Relaxed point defects in Ba2MgN2 (I4/mmm)

Each is one defect in a periodic cell, named by the atoms that it adds and removes. Nearby atoms may have rearranged, and its site needn't be the most stable one. Unless it was free, the lattice is the bulk crystal's, which may come from another functional.

N in place of one Mg atom (Ba20Mg9N21, charge -1), loosely relaxed in r2SCAN:
50
Lattice="6.2078 2.0693 6.9384 6.2078 -6.2078 -6.9384 -2.0693 10.3463 -6.9384" pbc="T T T"
N 4.204 4.144 -11.267
Ba 4.133 0.084 -9.239
Ba 0.049 8.198 -9.223
N 6.273 1.986 -8.882
Ba 4.129 4.15 -8.878
N 1.968 6.279 -8.911
N 6.292 6.281 -8.911
Mg 6.191 -2.004 -6.955
Mg 6.259 6.291 -6.964
Mg 6.258 1.981 -6.925
Mg 2.045 6.287 -6.95
N 6.253 -2.081 -5.006
N 6.223 2.045 -4.977
N 10.358 2.073 -5.018
N 2.154 6.177 -5.007
N 6.274 6.201 -5.014
N 2.033 2.018 -4.919
Ba 4.335 -4.261 -4.802
Ba 8.441 4.295 -4.831
Ba -0.11 8.401 -4.764
Ba 8.207 -4.231 -4.712
Ba 4.103 -0.014 -4.656
Ba 8.298 0.036 -4.706
Ba 0.029 4.166 -4.688
Ba 4.21 4.162 -4.724
Ba 4.161 8.297 -4.691
Ba 6.209 -2.104 -2.309
Ba 10.267 -1.944 -2.276
Ba 6.253 2.112 -2.305
Ba 2.081 6.216 -2.326
Ba 6.282 6.206 -2.307
Ba 1.921 10.23 -2.275
Ba 2.133 2.15 -2.192
N 8.271 -0.061 -1.968
N 4.085 4.049 -1.992
N -0.028 4.118 -1.965
N 4.133 8.233 -1.992
N 3.971 -0.022 -1.939
N 8.209 4.067 -1.895
N 11.739 -4.206 -0.795
Mg 4.223 -0.024 0
Mg 8.223 0.027 -0.001
Mg 4.167 4.161 -0.037
Mg 4.135 8.262 -0.038
Mg 8.253 4.084 0.06
N 4.247 4.174 1.91
N 4.119 -0.018 1.959
N 8.274 0.07 1.959
Ba 6.191 2.134 2.257
N 6.061 1.982 5.059

N in place of one Mg atom (Ba20Mg9N21, charge +4, atomic moments summing to 0.8 μB), loosely relaxed in r2SCAN:
50
Lattice="6.2078 2.0693 6.9384 6.2078 -6.2078 -6.9384 -2.0693 10.3463 -6.9384" pbc="T T T"
N 4.139 4.154 -13.764
N 4.105 4.08 -12.57
Ba 4.102 4.106 -9.357
Ba 4.127 0.022 -9.229
Ba 0.09 8.185 -9.142
N 6.166 2.186 -8.968
N 2.066 6.24 -8.965
N 6.261 6.226 -8.947
Mg 6.214 -2.049 -6.952
Mg 6.131 2.07 -7.006
Mg 2.115 6.149 -7.003
Mg 6.177 6.179 -6.991
N 6.201 -2.201 -5.008
N 1.985 1.968 -4.995
N 6.211 2.068 -5.046
N 10.305 2.1 -5.012
N 6.279 6.141 -5.038
N 2.046 6.204 -5.046
Ba 0.1 8.119 -4.767
Ba 8.394 -4.046 -4.721
Ba 4.095 0.015 -4.679
Ba 8.237 0.009 -4.705
Ba 8.144 4.005 -4.75
Ba 4.137 4.144 -4.719
Ba 4.117 8.305 -4.691
Ba 6.212 -2.094 -2.296
Ba 6.179 2.052 -2.265
Ba 2.088 6.188 -2.278
Ba 6.235 6.191 -2.304
Ba 10.237 -1.916 -2.21
Ba 2.187 2.188 -2.222
Ba 1.936 10.255 -2.248
N 0.031 4.124 -1.966
N 8.34 4.239 -1.982
N 4.127 8.403 -1.972
N 8.302 -0.006 -1.939
N 4.055 0.058 -1.941
N 4.109 4.124 -1.938
Mg 4.152 0.025 0.013
Mg 8.212 0.057 0.019
Mg 4.194 4.131 0.022
Mg 8.266 4.139 -0.02
Mg 4.115 8.262 -0.026
N 4.087 -0.001 1.97
N 8.242 -0.018 1.981
N 4.175 4.031 1.984
Ba 10.232 -1.967 2.172
Ba 6.199 6.181 2.25
Ba 6.231 2.091 2.374
N 6.244 2.16 5.863

Ba in place of one N atom (Ba21Mg10N19, charge +3), loosely relaxed in r2SCAN:
50
Lattice="6.2078 2.0693 6.9384 6.2078 -6.2078 -6.9384 -2.0693 10.3463 -6.9384" pbc="T T T"
Ba 3.58 3.547 -10.07
N 5.862 2.601 -9.027
N 2.669 5.848 -8.816
Ba 4.971 4.959 -7.541
Mg 5.936 1.826 -7.233
Mg 1.96 6.078 -7.009
Mg 6.161 -2.119 -6.898
Mg 7.094 6.764 -6.737
N 5.962 1.963 -5.29
N 1.885 2.108 -5.149
N 10.245 2.278 -5.083
N 6.141 6.069 -5.148
Ba 7.84 3.732 -5.029
N 1.976 6.136 -5.05
N 6.156 -2.09 -4.927
Ba 8.167 -0.1 -4.796
Ba 4.174 8.183 -4.795
Ba 4.062 -0.021 -4.721
Ba 0.12 8.108 -4.716
Ba 8.357 -4.044 -4.552
Ba 3.917 3.929 -4.585
Ba 4.148 -3.808 -4.417
Ba 10.47 -1.931 -2.419
Ba 10.215 1.983 -2.42
Ba 6.128 6.104 -2.424
Ba 2.089 10.326 -2.375
Ba 2.005 2.014 -2.279
Ba 6.161 1.966 -2.288
Ba 2.147 6.11 -2.281
Ba 6.3 -1.977 -2.171
N 8.124 3.993 -2.136
N 4.144 -0.034 -1.995
N 8.259 0.078 -2.041
N 4.131 4.206 -1.994
N 4.176 8.304 -2.045
N 0.062 4.315 -1.905
N 8.687 -3.813 -1.732
Mg 12.199 -4.029 -0.253
Mg 8.221 4.154 -0.174
Mg 8.363 -0.049 -0.088
Mg 4.095 4.097 -0.058
Mg 4.169 8.323 -0.09
Mg 3.998 -0.022 -0.048
N 8.281 -0.107 1.868
N 3.977 -0.019 1.897
N 3.941 4.096 1.877
Ba 6.188 2.022 2.076
Ba 6.175 6.168 2.199
Ba 8.141 0.084 4.633
N 6.375 2.062 4.778

Ba in place of one N atom (Ba21Mg10N19, charge +5), relaxed in r2SCAN:
50
Lattice="6.2078 2.0693 6.9384 6.2078 -6.2078 -6.9384 -2.0693 10.3463 -6.9384" pbc="T T T"
Ba 3.48 3.59 -10.059
N 5.855 2.697 -8.999
N 2.684 5.826 -8.762
Ba 4.901 4.917 -7.532
Mg 5.893 1.836 -7.243
Mg 6.131 -2.047 -6.965
Mg 1.942 6.101 -6.983
Mg 9.92 6.185 -7.022
Mg 7.156 6.943 -6.907
N 8.501 6.291 -5.64
N 5.845 1.982 -5.3
N 1.834 2.017 -5.095
N 10.209 2.276 -5.108
N 6.237 -2.123 -5.008
Ba 7.927 3.63 -5.037
N 2.045 6.099 -5.027
Ba 8.128 -0.13 -4.815
Ba 3.935 8.396 -4.758
Ba 4.008 -0.035 -4.734
Ba 8.304 -4.036 -4.557
Ba 3.715 3.75 -4.587
Ba 0.093 8.072 -4.622
Ba 4.203 -3.725 -4.397
Ba 10.425 -1.884 -2.456
Ba 10.14 1.993 -2.387
Ba 6.063 6.071 -2.441
Ba 6.092 1.977 -2.327
Ba 2.146 6.1 -2.261
Ba 1.992 10.392 -2.298
Ba 6.269 -1.984 -2.171
Ba 1.913 1.962 -2.167
N 8.252 0.064 -2.073
N 8.006 4.003 -2.098
N 4.217 8.224 -2.058
N 4.036 -0.025 -1.985
N 0.003 4.326 -1.973
N 4.15 4.253 -2.005
N 8.489 -3.777 -1.737
Mg 8.28 -0.063 -0.115
Mg 4.099 4.085 -0.068
Mg 8.115 4.109 -0.139
Mg 4.173 8.292 -0.109
Mg 3.971 -0.025 -0.032
N 8.187 -0.219 1.833
N 3.994 -0.088 1.925
N 3.954 4.026 1.871
Ba 6.132 2.05 2.168
Ba 6.126 6.204 2.202
Ba 8.096 0.093 4.669
N 6.269 2.046 4.97

Mg in place of one N atom (Ba20Mg11N19, charge +3), loosely relaxed in r2SCAN:
50
Lattice="6.2078 2.0693 6.9384 6.2078 -6.2078 -6.9384 -2.0693 10.3463 -6.9384" pbc="T T T"
Mg 6.588 4.601 -9.993
Ba 3.639 4.008 -9.371
N 6.237 2.888 -8.969
N 2.057 6.128 -8.939
Mg 6.245 5.994 -7.291
Mg 6.13 2.279 -7.126
Mg 5.966 -1.982 -6.958
Mg 1.967 6.113 -6.99
N 6.103 6.162 -5.335
N 6.124 2.037 -5.182
Ba 8.268 -3.642 -5.075
N 5.876 -2.067 -5.007
N 1.961 1.979 -4.963
N 1.998 6.221 -5.035
N 10.172 2.183 -4.877
Ba 4.228 8.012 -4.868
Ba 8.002 3.92 -4.765
Ba 4.06 4.044 -4.819
Ba 4.148 0.111 -4.67
Ba 8.224 0.057 -4.734
Ba 0.058 8.044 -4.592
Ba 6.164 6.139 -2.437
N 8.22 -3.959 -2.311
Ba 6.173 -2.122 -2.263
Ba 10.29 -2.101 -2.312
Ba 2.281 -1.99 -2.234
Ba 2.045 2.024 -2.208
Ba 6.083 1.984 -2.219
Ba 10.197 1.994 -2.217
Ba 2.172 6.03 -2.243
Ba 2.88 9.983 -2.227
N 4.153 4.103 -2.09
N 8.352 0.012 -1.978
N 8.182 4.085 -1.926
N 0.033 4.249 -1.939
N 4.278 7.937 -1.779
N 4.164 0 -1.695
Mg 4.296 4.261 -0.143
Mg 12.364 -4.14 -0.037
Mg 8.175 0.013 -0.026
Mg 8.123 4.073 0.022
Mg 4.28 8.092 0.16
Mg 3.944 0.013 0.254
N 4.05 4.33 1.789
N 8.03 -0.118 1.931
Ba 10.13 -1.915 2.146
N 3.578 0.156 2.187
Ba 6.194 2.047 2.259
Ba 6.204 6.123 2.331
N 6.37 1.968 4.969

Mg in place of one N atom (Ba20Mg11N19, charge +5), relaxed in r2SCAN:
50
Lattice="6.2078 2.0693 6.9384 6.2078 -6.2078 -6.9384 -2.0693 10.3463 -6.9384" pbc="T T T"
N 2.57 5.863 -9.127
N 6.382 2.113 -8.941
N 6.413 6.229 -8.525
Ba 4.743 4.233 -8.116
Mg 2.023 6.038 -7.236
Mg 6.302 -1.979 -7.021
Mg 6.284 1.735 -7.022
Mg 9.906 6.242 -6.778
Mg 6.998 6.407 -6.682
N 8.483 6.287 -5.351
N 1.882 2.034 -5.292
N 2.086 6.201 -5.278
N 5.78 2.261 -5.211
N 6.288 -2 -5.068
N 10.325 2.024 -5.138
Ba 4.029 0.088 -4.77
Ba 8.14 3.587 -4.816
Ba 3.914 8.468 -4.847
Ba 8.293 -0.138 -4.661
Ba 3.669 3.853 -4.667
Ba 0.062 8.125 -4.746
Ba 4.118 -3.484 -4.634
Ba 8.327 -4.075 -4.492
Mg 8.686 6.208 -3.245
Ba 5.731 6.017 -2.48
Ba 2.006 6.16 -2.418
Ba 6.022 1.963 -2.343
Ba 10.31 2.13 -2.34
N 8.315 4.461 -2.273
Ba 2.158 10.32 -2.29
Ba 10.357 -1.919 -2.184
Ba 1.899 2.007 -2.18
Ba 6.052 10.435 -2.23
Ba 6.277 -2.084 -2.149
N 4.237 8.221 -2.1
N 4.199 -0.095 -2.026
N 8.297 0.183 -1.994
N 0.063 4.178 -2.042
N 4.111 4.079 -1.863
Mg 8.12 4.222 -0.32
Mg 4.008 0.03 -0.072
Mg 4.146 8.194 -0.15
Mg 8.149 0.155 -0.05
Mg 4.004 4.045 0.081
N 3.93 -0.02 1.89
N 8.009 0.034 1.895
N 3.964 4.024 2.047
Ba 6.076 6.183 2.149
Ba 6.165 2.156 2.259
N 6.315 2.079 5.233
